Relaxed surfaces of CsTa13GaBi4 (P4mm)

Miller indices refer to the conventional cell with roughly a = 4.8 Å, c = 19.4 Å. A slab's termination, or an adsorbate's site, needn't be the most stable one. Unless it was free, the lattice is the bulk crystal's, which may come from another functional.

A (001) slab (4 Bi, 1 Cs, 1 Ga and 13 Ta atoms), relaxed in r2SCAN with the first 10 atoms held:
19
Lattice="4.8552 0 0 0 4.8552 0 0 0 32.2783" pbc="T T F"
Ta 0 0 13.129
Ta 2.428 2.428 13.14
Ta 2.428 0 14.576
Ta 0 2.428 14.576
Ta 0 0 16.142
Ta 2.428 2.428 16.178
Ta 2.428 0 17.7
Ta 0 2.428 17.7
Ga 0 0 19.263
Ta 2.428 2.428 19.262
Cs 0 0 8.406
Bi 2.428 0 11.349
Bi 0 2.428 11.349
Ta 2.428 0 20.831
Ta 0 2.428 20.831
Ta 0 0 22.287
Ta 2.428 2.428 22.25
Bi 2.428 0 24.044
Bi 0 2.428 24.044
